Relaxed crystal structures

CuPtO2 (Pmmm), relaxed in r2SCAN:
{"group": "Pmmm", "cell": {"a": 2.938, "b": 3.09, "c": 5.243}, "sites": [["Cu", "1a", 0, 0, 0], ["Pt", "1h", 0.5, 0.5, 0.5], ["O", "2s", 0.5, 0, 0.2477]]}

CuAuO2 (C2/m), relaxed in PBE:
{"group": "C2/m", "cell": {"a": 6.504, "b": 2.825, "c": 6.105, "beta": 97.77}, "sites": [["Cu", "2a", 0, 0, 0], ["Au", "2d", 0, 0.5, 0.5], ["O", "4i", 0.4163, 0, 0.1717]]}

CuAuO2 (P21/c), relaxed in r2SCAN:
{"group": "P2_1/c", "cell": {"a": 5.999, "b": 3.313, "c": 5.225, "beta": 110.45}, "sites": [["Au", "2a", 0, 0, 0], ["Cu", "2d", 0.5, 0, 0.5], ["O", "4e", 0.3199, 0.2712, 0.1887]]}

CuAuO2 (P63/mmc), relaxed in r2SCAN:
{"group": "P6_3/mmc", "cell": {"a": 2.985, "c": 12.144}, "sites": [["Cu", "2a", 0, 0, 0], ["Au", "2c", "1/3", "2/3", 0.25], ["O", "4f", "1/3", "2/3", 0.0836]]}

KCuO2 (Cmcm), relaxed in PBE:
{"group": "Cmcm", "cell": {"a": 4.61, "b": 11.626, "c": 5.475}, "sites": [["K", "4c", 0, 0.6955, 0.25], ["Cu", "4c", 0, -0.0024, 0.25], ["O", "8f", 0, 0.106, 0.0046]]}

KCu2O4 (Fmmm), relaxed in r2SCAN:
{"group": "Fmmm", "cell": {"a": 5.34, "b": 12.253, "c": 6.552}, "sites": [["K", "4a", 0, 0, 0], ["Cu", "8c", 0, 0.25, 0.25], ["O", "16k", 0.25, 0.1522, 0.25]]}

NaCu2O3 (Cmmm), relaxed in PBE:
{"group": "Cmmm", "cell": {"a": 3.741, "b": 11.636, "c": 3.488}, "sites": [["Na", "2c", 0.5, 0, 0.5], ["Cu", "4i", 0, 0.1574, 0], ["O", "2a", 0, 0, 0], ["O", "4i", 0, 0.3192, 0]]}

LiCu2O3 (Immm), relaxed in r2SCAN:
{"group": "Immm", "cell": {"a": 2.851, "b": 4.278, "c": 8.583}, "sites": [["Li", "2a", 0, 0, 0], ["Cu", "4i", 0, 0, 0.3351], ["O", "2d", 0.5, 0, 0.5], ["O", "4j", 0.5, 0, 0.1782]]}

KCu2O3 (Cmmm), relaxed in r2SCAN:
{"group": "Cmmm", "cell": {"a": 3.728, "b": 11.507, "c": 4.071}, "sites": [["K", "2c", 0.5, 0, 0.5], ["Cu", "4i", 0, 0.1572, 0], ["O", "2a", 0, 0, 0], ["O", "4i", 0, 0.3185, 0]]}

CuAuO2 (Imma), relaxed in r2SCAN:
{"group": "Imma", "cell": {"a": 11.841, "b": 5.474, "c": 3.382}, "sites": [["Cu", "4a", 0, 0, 0], ["Au", "4c", 0.25, 0.25, 0.25], ["O", "8i", 0.1023, 0.25, -0.0464]]}

LiCu3O3 (P4/mmm), relaxed in PBE:
{"group": "P4/mmm", "cell": {"a": 2.97, "c": 8.03}, "sites": [["Cu", "1a", 0, 0, 0], ["Cu", "2h", 0.5, 0.5, 0.2574], ["Li", "1b", 0, 0, 0.5], ["O", "2g", 0, 0, 0.2302], ["O", "1d", 0.5, 0.5, 0.5]]}

NaCu2O3 (Cmmm), relaxed in r2SCAN:
{"group": "Cmmm", "cell": {"a": 3.697, "b": 11.451, "c": 3.326}, "sites": [["Na", "2c", 0.5, 0, 0.5], ["Cu", "4i", 0, 0.1582, 0], ["O", "2a", 0, 0, 0], ["O", "4i", 0, 0.3209, 0]]}
